Relaxed structures from a DFT study of Ta on Si's site in GeSi3 (P-4m2)

They can include metastable forms and reference structures, such as a clean host or a free molecule. Learned potentials proposed many of the starting structures, and made any amorphous part.

A periodic cell (Ge24Si71Ta, charge -1, atomic moments summing to 1.1 μB), relaxed in r2SCAN:
96
Lattice="7.7711 0 -10.9852 3.8855 11.6566 -5.4926 7.7711 3.8855 10.9852" pbc="T T T"
Si 9.723 9.72 -13.732
Si 9.711 7.777 -12.394
Si 9.686 11.649 -12.366
Si 13.618 11.642 -12.374
Ge 7.776 7.789 -10.986
Ge 11.655 7.775 -10.99
Ge 7.759 11.642 -10.958
Ge 11.654 11.655 -10.993
Ta 7.772 1.945 -9.578
Si 11.639 5.83 -9.587
Si 7.768 5.855 -9.588
Si 7.768 9.706 -9.577
Si 11.658 9.717 -9.584
Si 15.527 13.584 -9.603
Si 9.825 1.942 -8.17
Si 5.828 5.824 -8.238
Si 9.705 5.825 -8.238
Si 9.715 9.715 -8.239
Si 13.601 9.711 -8.237
Si 5.802 3.892 -6.875
Si 9.735 3.894 -6.874
Si 5.824 7.766 -6.902
Si 9.71 7.768 -6.901
Si 13.592 7.768 -6.896
Si 5.838 11.632 -6.922
Si 9.704 11.662 -6.902
Si 13.598 11.659 -6.901
Ge 3.876 3.894 -5.467
Ge 7.768 3.884 -5.498
Ge 11.663 3.908 -5.467
Ge 3.889 7.75 -5.495
Ge 7.767 7.764 -5.496
Ge 11.649 7.771 -5.492
Ge 7.766 11.658 -5.492
Ge 11.65 11.667 -5.507
Ge 15.542 11.656 -5.497
Si 3.876 1.942 -4.087
Si 7.763 1.94 -4.096
Si 3.883 5.831 -4.086
Si 7.775 5.822 -4.089
Si 11.675 5.842 -4.067
Si 3.886 9.688 -4.103
Si 7.766 9.709 -4.096
Si 11.641 9.727 -4.109
Si 15.536 9.715 -4.091
Si 11.69 13.601 -4.092
Si 15.557 13.598 -4.092
Si 5.82 1.946 -2.75
Si 9.707 1.943 -2.755
Si 5.824 9.716 -2.754
Si 9.708 9.717 -2.752
Si 13.576 9.729 -2.77
Si 9.754 13.599 -2.756
Si 1.941 1.944 -2.739
Si 5.83 5.829 -2.747
Si 9.718 5.83 -2.742
Si 13.613 5.838 -2.733
Si 13.622 13.602 -2.744
Si 1.955 3.911 -1.428
Si 5.822 3.887 -1.403
Si 9.717 3.883 -1.403
Si 13.584 3.863 -1.433
Si 5.827 7.775 -1.411
Si 9.713 7.775 -1.402
Si 13.587 7.801 -1.424
Si 9.713 11.657 -1.405
Si 13.602 11.657 -1.405
Ge 15.542 7.862 -0.069
Ge 3.882 3.882 0.003
Ge 7.769 3.886 -0.004
Ge 11.659 3.886 0
Ge 7.765 7.77 -0.001
Ge 11.655 7.768 0.001
Ge 7.775 11.622 0.013
Ge 11.656 11.652 -0.001
Si 3.93 1.941 1.412
Si 7.737 5.827 1.4
Si 11.61 5.826 1.41
Si 7.786 9.695 1.423
Si 11.657 9.709 1.405
Si 11.65 13.595 1.401
Si 5.803 5.824 2.745
Si 9.672 5.826 2.738
Si 9.688 13.588 2.721
Si 13.606 13.583 2.732
Si 13.488 5.827 2.812
Si 9.723 9.703 2.762
Si 5.822 3.881 4.091
Si 9.715 3.889 4.092
Si 9.715 7.76 4.097
Si 9.716 11.656 4.086
Ge 11.652 15.458 5.418
Ge 7.768 3.884 5.491
Ge 7.767 7.77 5.492
Si 7.775 5.827 6.896
Si 9.722 9.73 8.224

A periodic cell (Ge12Si35Ta, charge +1), relaxed in r2SCAN:
48
Lattice="-3.8855 -7.7711 -5.4926 3.8855 -7.7711 5.4926 -7.7711 3.8855 5.4926" pbc="T T T"
Ge -3.621 -7.433 -5.067
Si -5.668 -5.825 -2.819
Si -1.867 -11.604 -1.428
Si -5.78 -7.729 -1.418
Si -1.88 -7.697 -1.401
Si -1.904 -3.999 -1.448
Si -5.744 -3.924 -1.426
Ge -3.898 -11.61 0.025
Ge -7.691 -7.754 0.04
Ge -3.83 -7.752 -0.004
Ge -7.654 -3.888 0.023
Ge -3.817 -3.897 -0.002
Ta -1.796 -13.588 0.095
Ge 0.158 -11.875 0.296
Si -3.824 -9.675 1.437
Si -7.67 -5.821 1.437
Si -3.863 -5.83 1.422
Si 0.021 -5.817 1.411
Si -3.799 -1.965 1.437
Si 0.094 -1.885 1.434
Si 0.073 -9.726 1.456
Si -7.679 -1.961 1.451
Si -9.773 -2.013 2.523
Si -5.761 -9.701 2.811
Si -1.869 -9.718 2.776
Si -9.62 -5.751 2.763
Si -5.77 -5.837 2.827
Si -1.913 -5.821 2.75
Si -5.737 -1.948 2.786
Si -1.849 -1.917 2.768
Si -1.921 -7.75 4.093
Si 2.027 -7.805 4.118
Si -5.77 -3.879 4.134
Si -1.918 -3.883 4.08
Si -5.756 -0.018 4.147
Si -5.783 -11.591 4.223
Si -5.791 -7.787 4.186
Ge -3.813 -7.788 5.548
Ge -7.724 -3.898 5.514
Ge -3.827 -3.872 5.531
Ge -7.735 0.031 5.487
Ge -0.03 -7.782 5.554
Si -3.818 -5.82 6.921
Si -3.811 -1.936 6.938
Si -0.07 -5.802 7.01
Si -5.805 -1.95 8.197
Si -5.753 -5.89 8.278
Si -1.98 -5.793 8.392

A periodic cell (Ge12Si35Ta, atomic moments summing to 0.6 μB), relaxed in r2SCAN:
48
Lattice="-3.8855 -7.7711 -5.4926 3.8855 -7.7711 5.4926 -7.7711 3.8855 5.4926" pbc="T T T"
Si -5.938 -5.818 -2.687
Si -1.96 -11.636 -1.415
Si -5.852 -7.777 -1.388
Si -1.93 -7.772 -1.384
Si -5.851 -3.861 -1.389
Si -1.924 -3.843 -1.382
Ge -3.892 -11.64 0.011
Ge -7.784 -7.774 0.027
Ge -3.891 -7.748 -0.004
Ge 0.011 -7.74 0.02
Ge -7.775 -3.861 0.025
Ge -3.883 -3.867 -0.014
Ta 0.008 -13.616 1.368
Si -3.894 -9.69 1.397
Si -0.02 -9.681 1.413
Si -7.767 -5.819 1.407
Si -3.87 -5.802 1.385
Si 0.007 -5.81 1.414
Si -7.718 -1.92 1.415
Si -3.862 -1.94 1.399
Si 0.011 -1.943 1.417
Si -5.837 -9.701 2.745
Si 1.916 -9.721 2.728
Si -9.708 -5.805 2.749
Si -5.804 -5.8 2.728
Si -1.961 -9.702 2.752
Si -1.94 -5.816 2.752
Si 1.939 -5.827 2.767
Si -9.589 -1.918 2.819
Si -5.787 -1.927 2.75
Si -1.935 -1.932 2.752
Si -5.799 -11.663 4.052
Si -1.949 -7.763 4.085
Si 1.912 -7.794 4.065
Si -5.795 -7.741 4.059
Si -5.825 -3.87 4.086
Si -1.939 -3.872 4.087
Si -5.82 0.015 4.084
Ge -7.757 -7.655 5.426
Ge -3.879 -7.755 5.504
Ge -0.008 -7.777 5.494
Ge -3.885 -3.869 5.494
Ge -7.75 0.006 5.512
Si -3.912 -5.811 6.888
Si -0.044 -5.831 6.878
Si -3.902 -1.943 6.911
Si -1.963 -5.829 8.215
Ge -3.879 -3.993 10.885

A periodic cell (Ge24Si71Ta, atomic moments summing to 0.6 μB), relaxed in r2SCAN:
96
Lattice="7.7711 0 -10.9852 3.8855 11.6566 -5.4926 7.7711 3.8855 10.9852" pbc="T T T"
Si 9.712 7.773 -12.392
Si 13.596 11.636 -12.368
Si 9.679 11.626 -12.349
Ge 7.774 7.772 -10.988
Ge 11.651 7.769 -10.987
Ge 11.644 11.653 -10.98
Si 7.775 5.84 -9.577
Si 11.651 5.83 -9.582
Si 7.762 9.697 -9.573
Si 11.651 9.713 -9.579
Si 15.527 13.588 -9.592
Ta 7.785 1.943 -9.537
Si 9.717 5.826 -8.237
Si 9.709 9.709 -8.239
Si 13.595 9.706 -8.24
Si 13.594 13.591 -8.241
Si 9.86 1.957 -8.14
Si 5.815 3.892 -6.869
Si 5.826 7.761 -6.895
Si 9.713 7.771 -6.893
Si 13.595 7.769 -6.893
Si 5.842 11.642 -6.927
Si 9.705 11.658 -6.896
Si 13.593 11.651 -6.895
Si 9.747 3.917 -6.847
Ge 3.876 3.888 -5.472
Ge 7.775 3.882 -5.487
Ge 11.678 3.904 -5.456
Ge 7.77 7.768 -5.495
Ge 11.654 7.772 -5.492
Ge 7.763 11.653 -5.497
Ge 11.649 11.66 -5.5
Ge 15.537 11.654 -5.498
Si 3.883 1.94 -4.085
Si 7.765 1.943 -4.085
Si 3.889 5.836 -4.088
Si 7.774 5.831 -4.086
Si 11.668 5.849 -4.068
Si 3.876 9.699 -4.093
Si 7.766 9.717 -4.091
Si 11.647 9.724 -4.098
Si 15.542 9.716 -4.094
Si 11.669 13.601 -4.087
Si 15.543 13.598 -4.09
Si 5.82 9.713 -2.757
Si 9.709 9.706 -2.751
Si 13.59 9.716 -2.766
Si 17.48 13.595 -2.751
Si 5.822 1.939 -2.748
Si 5.831 5.828 -2.748
Si 9.717 5.825 -2.745
Si 13.605 5.827 -2.741
Si 9.736 13.597 -2.747
Si 13.608 13.59 -2.746
Si 1.965 3.901 -1.444
Si 5.828 3.887 -1.404
Si 9.707 3.882 -1.403
Si 13.569 3.857 -1.443
Si 5.821 7.776 -1.404
Si 9.709 7.769 -1.399
Si 13.58 7.782 -1.42
Si 13.6 11.649 -1.403
Si 9.704 11.651 -1.406
Ge 15.551 7.84 -0.079
Ge 3.884 3.89 -0.01
Ge 7.767 3.881 -0.001
Ge 11.651 3.875 -0.008
Ge 7.764 7.767 -0.003
Ge 11.653 7.768 -0.001
Ge 7.769 11.633 0.008
Ge 11.651 11.649 -0.01
Ge 15.516 15.52 0.029
Si 3.928 1.95 1.389
Si 7.754 5.828 1.402
Si 11.614 5.823 1.393
Si 7.772 9.703 1.416
Si 11.655 9.712 1.402
Si 11.647 13.595 1.396
Si 5.818 5.825 2.744
Si 9.687 5.817 2.745
Si 9.717 9.697 2.747
Si 13.596 9.701 2.742
Si 9.693 13.569 2.719
Si 13.594 13.576 2.736
Si 13.471 5.808 2.829
Si 5.822 3.887 4.092
Si 9.708 3.878 4.093
Si 9.714 7.763 4.096
Si 9.706 11.645 4.087
Ge 11.638 15.478 5.41
Ge 7.765 3.882 5.49
Ge 7.768 7.766 5.491
Ge 11.652 11.645 5.482
Si 7.766 5.829 6.895
Si 9.709 5.822 8.227
Si 9.724 9.729 8.217

A periodic cell (Ge12Si35Ta, charge +1), relaxed in HSE06:
48
Lattice="-3.8855 -7.7711 -5.4926 3.8855 -7.7711 5.4926 -7.7711 3.8855 5.4926" pbc="T T T"
Si -6.022 -5.988 -2.74
Si -2.023 -11.624 -1.503
Si -5.802 -3.923 -1.454
Si -1.926 -3.885 -1.444
Si -1.915 -7.851 -1.342
Si -5.869 -7.85 -1.335
Ge -3.886 -7.78 0.007
Ge -7.773 -3.929 -0.042
Ge -3.863 -3.885 -0.034
Ge -0.002 -3.872 0.014
Ge -0.013 -15.155 0.244
Si -7.65 -1.969 1.341
Si -3.886 -9.728 1.388
Si 0.003 -5.866 1.396
Si -7.77 -5.836 1.396
Si -3.855 -5.819 1.36
Si -3.865 -1.949 1.392
Si -0.027 -1.802 1.359
Si 0.025 -9.852 1.505
Ta 0.002 -12.903 1.873
Si -5.823 -9.725 2.736
Si 1.931 -5.851 2.749
Si -9.747 -5.791 2.688
Si -5.792 -5.778 2.688
Si -1.934 -5.836 2.738
Si -1.931 -1.951 2.736
Si -1.967 -9.728 2.76
Si 1.984 -9.665 2.822
Si -9.505 -2.071 2.769
Si -5.783 -1.934 2.76
Si -5.727 -7.731 3.983
Si -1.945 -7.772 4.084
Si -5.82 -3.889 4.088
Si -1.943 -3.892 4.071
Si -5.84 0.018 4.091
Si -5.912 -11.588 4.172
Si 1.996 -7.7 4.201
Ge -7.754 -7.775 5.198
Ge -3.878 -7.761 5.505
Ge -0.015 -7.772 5.502
Ge -7.742 -3.994 5.529
Ge -3.879 -3.888 5.489
Ge -0.009 -3.887 5.485
Ge -3.928 -0.027 5.537
Si -3.911 -5.814 6.899
Si -0.138 -5.822 6.883
Si -3.9 -1.969 6.91
Si -2.026 -5.77 8.303

A periodic cell (Ge12Si35Ta, net moment 1 μB), relaxed in HSE06:
48
Lattice="-3.8855 -7.7711 -5.4926 3.8855 -7.7711 5.4926 -7.7711 3.8855 5.4926" pbc="T T T"
Si -5.961 -5.816 -2.663
Si -1.967 -11.614 -1.426
Si -5.838 -7.779 -1.371
Si -1.909 -7.772 -1.367
Si -5.853 -3.853 -1.368
Si -1.925 -3.853 -1.371
Ge -3.89 -11.633 0.009
Ge -7.784 -7.764 0.026
Ge -3.874 -7.755 0.008
Ge 0.018 -7.759 0.041
Ge -7.784 -3.863 0.032
Ge -3.881 -3.868 0.001
Ge 0.011 -3.88 0.037
Ta -0.007 -13.575 1.401
Si -3.896 -9.694 1.41
Si -0.014 -9.695 1.436
Si -7.758 -5.816 1.413
Si -3.87 -5.808 1.393
Si 0.001 -5.821 1.421
Si -7.722 -1.923 1.421
Si -3.869 -1.934 1.403
Si 0.008 -1.931 1.421
Si 1.932 -9.721 2.744
Si -9.709 -5.788 2.743
Si -5.802 -5.796 2.744
Si -5.84 -9.702 2.756
Si -1.964 -9.699 2.766
Si -1.942 -5.813 2.763
Si 1.94 -5.81 2.761
Si -9.596 -1.926 2.823
Si -5.793 -1.929 2.759
Si -1.939 -1.926 2.755
Si -5.809 -11.668 4.065
Si -1.941 -7.758 4.102
Si 1.916 -7.774 4.063
Si -5.796 -7.742 4.069
Si -5.828 -3.868 4.102
Si -1.944 -3.866 4.096
Si -5.832 0.008 4.101
Ge -7.772 -7.642 5.412
Ge -3.881 -7.757 5.511
Ge 0.006 -7.766 5.501
Ge -3.887 -3.869 5.504
Si -3.902 -5.812 6.897
Si -0.046 -5.818 6.881
Si -3.897 -1.935 6.909
Si -1.958 -5.836 8.231
Ge -3.888 -3.977 10.9

A periodic cell (Ge12Si35Ta, charge -1, net moment 2 μB), relaxed in HSE06:
48
Lattice="-3.8855 -7.7711 -5.4926 3.8855 -7.7711 5.4926 -7.7711 3.8855 5.4926" pbc="T T T"
Si -1.946 -9.683 -2.752
Si -5.923 -5.829 -2.677
Si -1.958 -11.632 -1.45
Si -5.859 -7.778 -1.372
Si -1.905 -7.781 -1.371
Si -5.863 -3.876 -1.375
Si -1.907 -3.86 -1.374
Ge -3.875 -11.655 -0.006
Ge -3.878 -7.767 -0.004
Ge 0.02 -7.782 0.035
Ge -7.793 -3.862 0.029
Ge -3.876 -3.866 -0.013
Ge 0.018 -3.874 0.034
Ta 0.016 -13.61 1.396
Si -3.883 -9.713 1.392
Si -0.012 -9.737 1.399
Si -7.774 -5.822 1.401
Si -3.867 -5.809 1.375
Si 0.008 -5.83 1.402
Si -7.74 -1.929 1.43
Si -3.858 -1.942 1.406
Si 0.009 -1.924 1.404
Si -5.824 -9.718 2.737
Si 1.923 -9.747 2.723
Si -5.801 -5.807 2.713
Si -1.938 -5.83 2.748
Si -5.793 -1.936 2.749
Si -1.95 -9.724 2.754
Si 1.929 -5.841 2.756
Si -9.6 -1.931 2.839
Si -1.925 -1.929 2.757
Si -5.813 -11.682 4.044
Si 1.918 -7.816 4.045
Si -5.813 -7.747 4.037
Si -1.943 -7.779 4.088
Si -5.825 -3.885 4.083
Si -1.935 -3.88 4.083
Si -5.826 0.006 4.088
Ge -7.775 -7.7 5.393
Ge -3.895 -7.783 5.487
Ge 0.008 -7.782 5.487
Ge -3.883 -3.888 5.49
Ge -3.905 -0.019 5.53
Si -3.907 -5.839 6.878
Si -0.017 -5.839 6.877
Si -3.902 -1.961 6.912
Si -1.949 -5.845 8.202
Ge -3.897 -3.971 10.88

A periodic cell (Ge12Si35Ta, charge -3), relaxed in HSE06:
48
Lattice="-3.8855 -7.7711 -5.4926 3.8855 -7.7711 5.4926 -7.7711 3.8855 5.4926" pbc="T T T"
Si -5.867 -5.84 -2.72
Si -1.967 -11.633 -1.482
Si -5.857 -7.78 -1.401
Si -1.912 -7.804 -1.384
Si -5.87 -3.894 -1.406
Si -1.908 -3.837 -1.366
Ge -3.881 -7.777 -0.008
Ge 0.01 -7.816 0.043
Ge -7.792 -3.868 0.022
Ge -3.887 -3.885 -0.02
Ge 0.019 -3.861 0.056
Si -0.023 -9.809 1.352
Si -3.9 -9.723 1.384
Si -7.78 -5.835 1.39
Si -3.869 -5.82 1.376
Si 0.017 -5.847 1.39
Si -3.862 -1.958 1.394
Si -7.731 -1.932 1.416
Si -0.002 -1.871 1.365
Ta 0.113 -13.646 1.484
Si 1.905 -9.77 2.696
Si -5.83 -9.736 2.734
Si -1.949 -9.739 2.729
Si -9.732 -5.797 2.712
Si -5.803 -5.824 2.71
Si -1.927 -5.836 2.741
Si -5.788 -1.943 2.743
Si -1.92 -1.931 2.734
Si 1.926 -5.859 2.763
Si -9.53 -1.923 2.886
Si -5.833 -11.692 4.038
Si -5.847 -7.767 4.033
Si 1.903 -7.845 4.013
Si -1.94 -7.797 4.063
Si -5.837 -3.898 4.071
Si -1.926 -3.876 4.061
Si -5.832 -0.005 4.084
Ge -7.818 -7.836 5.409
Ge -3.897 -7.786 5.468
Ge 0.01 -7.792 5.481
Ge -3.88 -3.897 5.478
Ge 0.015 -3.896 5.483
Ge -3.894 -0.041 5.527
Si -0.002 -5.854 6.876
Si -3.911 -5.848 6.872
Si -3.913 -1.976 6.911
Si -1.941 -5.858 8.194
Ge -3.927 -3.886 10.871

A periodic cell (Ge12Si35Ta, charge -2, net moment 1 μB), relaxed in HSE06:
48
Lattice="-3.8855 -7.7711 -5.4926 3.8855 -7.7711 5.4926 -7.7711 3.8855 5.4926" pbc="T T T"
Si -1.959 -9.676 -2.763
Si -5.932 -5.833 -2.659
Si -1.962 -11.627 -1.463
Si -5.856 -7.786 -1.376
Si -1.908 -7.789 -1.375
Si -5.873 -3.87 -1.379
Si -1.902 -3.837 -1.359
Ge -3.874 -11.659 -0.002
Ge -3.879 -7.767 -0.001
Ge 0.007 -7.801 0.048
Ge -7.801 -3.861 0.03
Ge -3.884 -3.871 -0.013
Ge 0.022 -3.859 0.058
Si -0.023 -9.781 1.376
Si -3.902 -9.713 1.389
Si -7.772 -5.823 1.401
Si -3.858 -5.81 1.374
Si 0.021 -5.839 1.395
Si -7.749 -1.928 1.426
Si -3.875 -1.945 1.403
Si -0.001 -1.875 1.381
Ta 0.032 -13.612 1.472
Si 1.91 -9.754 2.714
Si -5.84 -9.718 2.745
Si -1.959 -9.725 2.744
Si -5.795 -5.803 2.718
Si -1.925 -5.829 2.749
Si -1.933 -1.924 2.747
Si 1.932 -5.845 2.767
Si -5.807 -1.934 2.755
Si -9.579 -1.916 2.88
Si -5.829 -11.682 4.044
Si 1.905 -7.825 4.03
Si -5.814 -7.747 4.036
Si -1.938 -7.784 4.079
Si -5.841 -3.884 4.084
Si -1.933 -3.873 4.076
Si -5.828 0.002 4.095
Ge -7.78 -7.779 5.38
Ge -3.889 -7.778 5.485
Ge 0.008 -7.784 5.489
Ge -3.888 -3.889 5.484
Ge -3.897 -0.023 5.533
Si -3.908 -5.837 6.876
Si -0.019 -5.846 6.88
Si -3.91 -1.967 6.905
Si -1.951 -5.853 8.209
Ge -3.915 -3.898 10.869

A periodic cell (Ge12Si35Ta, charge +1), relaxed in DD-RSH-CAM:
48
Lattice="-3.8855 -7.7711 -5.4926 3.8855 -7.7711 5.4926 -7.7711 3.8855 5.4926" pbc="T T T"
Si -6.023 -5.992 -2.743
Si -2.025 -11.623 -1.512
Si -5.802 -3.927 -1.462
Si -1.925 -3.887 -1.454
Si -5.87 -7.852 -1.338
Si -1.914 -7.853 -1.346
Ge -3.886 -7.78 0.007
Ge -7.774 -3.932 -0.046
Ge -3.862 -3.886 -0.038
Ge -0.004 -3.873 0.015
Ge -0.011 -15.137 0.257
Si -7.647 -1.972 1.343
Si -3.885 -9.729 1.393
Si 0.004 -5.869 1.399
Si -7.771 -5.836 1.402
Si -3.854 -5.818 1.364
Si -3.864 -1.951 1.396
Si -0.03 -1.796 1.356
Si 0.027 -9.859 1.513
Ta 0.001 -12.888 1.89
Si -5.822 -9.727 2.737
Si -9.751 -5.789 2.683
Si -5.791 -5.775 2.686
Si -1.933 -5.836 2.738
Si -1.929 -1.951 2.734
Si -1.967 -9.729 2.761
Si 1.986 -9.662 2.826
Si 1.931 -5.853 2.75
Si -9.505 -2.075 2.764
Si -5.782 -1.933 2.761
Si -5.724 -7.729 3.974
Si -1.944 -7.773 4.078
Si -5.821 -3.887 4.084
Si -1.941 -3.89 4.064
Si -5.841 0.019 4.087
Si -5.919 -11.587 4.172
Si 2.003 -7.699 4.203
Ge -7.754 -7.77 5.193
Ge -3.878 -7.762 5.505
Ge -0.013 -7.774 5.502
Ge -7.741 -4.001 5.533
Ge -3.878 -3.888 5.488
Ge -0.008 -3.889 5.485
Ge -3.93 -0.029 5.539
Si -3.912 -5.814 6.904
Si -0.143 -5.824 6.889
Si -3.9 -1.972 6.917
Si -2.029 -5.767 8.306

A periodic cell (Ge12Si35Ta, net moment 1 μB), relaxed in DD-RSH-CAM:
48
Lattice="-3.8855 -7.7711 -5.4926 3.8855 -7.7711 5.4926 -7.7711 3.8855 5.4926" pbc="T T T"
Si -5.962 -5.819 -2.665
Si -1.966 -11.617 -1.429
Si -5.84 -7.781 -1.376
Si -1.913 -7.771 -1.376
Si -5.849 -3.853 -1.377
Si -1.924 -3.849 -1.377
Ge -3.89 -11.633 0.011
Ge -7.785 -7.766 0.027
Ge -3.876 -7.754 0.006
Ge 0.015 -7.756 0.039
Ge -7.78 -3.864 0.031
Ge -3.88 -3.869 0
Ge 0.012 -3.878 0.038
Ta -0.007 -13.58 1.414
Si -3.898 -9.693 1.413
Si -0.018 -9.693 1.441
Si -7.758 -5.817 1.419
Si -3.869 -5.807 1.397
Si 0.003 -5.82 1.426
Si -7.719 -1.923 1.425
Si -3.869 -1.936 1.408
Si 0.007 -1.93 1.43
Si 1.929 -9.721 2.742
Si -9.708 -5.79 2.745
Si -5.801 -5.795 2.742
Si -5.841 -9.701 2.756
Si -1.966 -9.698 2.766
Si -1.941 -5.813 2.763
Si 1.941 -5.812 2.764
Si -9.593 -1.922 2.822
Si -5.791 -1.929 2.76
Si -1.94 -1.928 2.756
Si -5.805 -11.665 4.059
Si -1.942 -7.758 4.096
Si 1.913 -7.776 4.06
Si -5.794 -7.741 4.062
Si -5.828 -3.867 4.097
Si -1.943 -3.867 4.091
Si -5.832 0.01 4.095
Ge -7.768 -7.643 5.414
Ge -3.88 -7.757 5.511
Ge 0.003 -7.767 5.503
Ge -3.887 -3.869 5.503
Si -3.905 -5.812 6.901
Si -0.049 -5.819 6.886
Si -3.898 -1.937 6.914
Si -1.962 -5.834 8.231
Ge -3.887 -3.98 10.898

A periodic cell (Ge12Si35Ta, charge -1, net moment 2 μB), relaxed in DD-RSH-CAM:
48
Lattice="-3.8855 -7.7711 -5.4926 3.8855 -7.7711 5.4926 -7.7711 3.8855 5.4926" pbc="T T T"
Si -5.918 -5.829 -2.68
Si -1.964 -11.629 -1.452
Si -5.854 -7.78 -1.383
Si -1.911 -7.784 -1.378
Si -5.856 -3.875 -1.383
Si -1.906 -3.853 -1.374
Ge -3.877 -11.656 0.005
Ge -3.881 -7.766 -0.001
Ge 0.012 -7.786 0.038
Ge -7.783 -3.865 0.029
Ge -3.876 -3.87 -0.01
Ge 0.018 -3.869 0.042
Ta 0.027 -13.614 1.411
Si -3.895 -9.709 1.4
Si -0.019 -9.749 1.4
Si -7.766 -5.826 1.407
Si -3.857 -5.809 1.383
Si 0.017 -5.831 1.406
Si -7.742 -1.928 1.43
Si -3.868 -1.945 1.409
Si 0.005 -1.91 1.407
Si -5.837 -9.717 2.739
Si -1.958 -9.724 2.749
Si 1.92 -9.749 2.713
Si -9.717 -5.8 2.732
Si -5.794 -5.806 2.714
Si -1.928 -5.826 2.75
Si 1.935 -5.842 2.764
Si -9.596 -1.927 2.844
Si -5.8 -1.936 2.75
Si -1.933 -1.931 2.751
Si -5.808 -11.68 4.044
Si 1.909 -7.823 4.037
Si -5.806 -7.746 4.035
Si -1.94 -7.779 4.08
Si -5.831 -3.885 4.082
Si -1.93 -3.877 4.08
Si -5.828 0.005 4.086
Ge -7.775 -7.708 5.386
Ge -3.888 -7.778 5.489
Ge 0.006 -7.784 5.491
Ge -3.883 -3.887 5.486
Ge -3.899 -0.019 5.524
Si -3.904 -5.835 6.883
Si -0.017 -5.843 6.886
Si -3.907 -1.96 6.91
Si -1.949 -5.843 8.205
Ge -3.902 -3.967 10.868

A periodic cell (Ge12Si35Ta, charge -3), relaxed in DD-RSH-CAM:
48
Lattice="-3.8855 -7.7711 -5.4926 3.8855 -7.7711 5.4926 -7.7711 3.8855 5.4926" pbc="T T T"
Si -5.873 -5.84 -2.717
Si -1.97 -11.632 -1.49
Si -5.857 -7.782 -1.405
Si -1.909 -7.806 -1.387
Si -5.869 -3.892 -1.409
Si -1.906 -3.836 -1.369
Ge -3.88 -7.776 -0.008
Ge 0.013 -7.819 0.046
Ge -7.793 -3.87 0.022
Ge -3.886 -3.886 -0.019
Ge 0.021 -3.858 0.059
Si -0.025 -9.814 1.36
Si -3.901 -9.722 1.388
Si -7.777 -5.836 1.394
Si -3.867 -5.82 1.382
Si 0.016 -5.846 1.395
Si -3.864 -1.958 1.399
Si -7.729 -1.932 1.417
Si -0.003 -1.865 1.372
Ta 0.113 -13.647 1.498
Si -5.831 -9.735 2.733
Si -1.951 -9.739 2.73
Si -9.729 -5.796 2.711
Si -5.801 -5.823 2.71
Si -1.926 -5.837 2.743
Si -5.79 -1.943 2.744
Si -1.922 -1.93 2.734
Si 1.926 -5.859 2.763
Si -9.525 -1.924 2.889
Si -5.831 -11.691 4.03
Si -5.846 -7.767 4.026
Si 1.899 -7.847 4.005
Si -1.941 -7.798 4.058
Si -5.838 -3.898 4.065
Si -1.928 -3.875 4.054
Si -5.833 -0.005 4.078
Ge -7.818 -7.837 5.405
Ge -3.898 -7.785 5.468
Ge 0.009 -7.794 5.481
Ge -3.88 -3.897 5.477
Ge 0.014 -3.894 5.482
Ge -3.895 -0.041 5.527
Si -0.004 -5.853 6.876
Si -3.909 -5.847 6.875
Si -3.914 -1.977 6.914
Si -5.864 -5.887 8.186
Si -1.94 -5.859 8.194
Ge -3.927 -3.886 10.866

A periodic cell (Ge12Si35Ta, charge -2, net moment 1 μB), relaxed in DD-RSH-CAM:
48
Lattice="-3.8855 -7.7711 -5.4926 3.8855 -7.7711 5.4926 -7.7711 3.8855 5.4926" pbc="T T T"
Si -1.958 -9.676 -2.764
Si -5.937 -5.831 -2.657
Si -1.965 -11.627 -1.47
Si -5.858 -7.787 -1.381
Si -1.906 -7.792 -1.379
Si -5.871 -3.868 -1.384
Si -1.902 -3.834 -1.364
Ge -3.874 -11.657 -0.002
Ge -3.879 -7.766 -0.002
Ge -7.799 -3.861 0.032
Ge -3.883 -3.871 -0.013
Ge 0.01 -7.803 0.051
Ge 0.021 -3.855 0.06
Si -0.025 -9.788 1.382
Si -3.903 -9.712 1.394
Si -7.771 -5.824 1.406
Si -3.856 -5.809 1.379
Si 0.021 -5.837 1.398
Si -7.747 -1.926 1.429
Si -3.876 -1.946 1.409
Si -0.002 -1.869 1.388
Ta 0.032 -13.614 1.491
Si 1.909 -9.755 2.711
Si -5.841 -9.718 2.745
Si -1.961 -9.725 2.745
Si -5.793 -5.802 2.718
Si -1.923 -5.829 2.75
Si -1.934 -1.925 2.747
Si 1.932 -5.846 2.768
Si -5.808 -1.934 2.756
Si -9.574 -1.917 2.883
Si -5.823 -11.682 4.037
Si 1.904 -7.827 4.024
Si -5.815 -7.747 4.028
Si -1.94 -7.784 4.073
Si -5.839 -3.884 4.08
Si -1.931 -3.873 4.07
Si -5.831 0.002 4.088
Ge -7.782 -7.785 5.379
Ge -3.891 -7.777 5.483
Ge 0.007 -7.786 5.488
Ge -3.885 -3.889 5.484
Ge -3.901 -0.024 5.532
Si -3.908 -5.837 6.879
Si -0.02 -5.846 6.881
Si -3.911 -1.967 6.911
Si -1.951 -5.852 8.207
Ge -3.912 -3.893 10.866
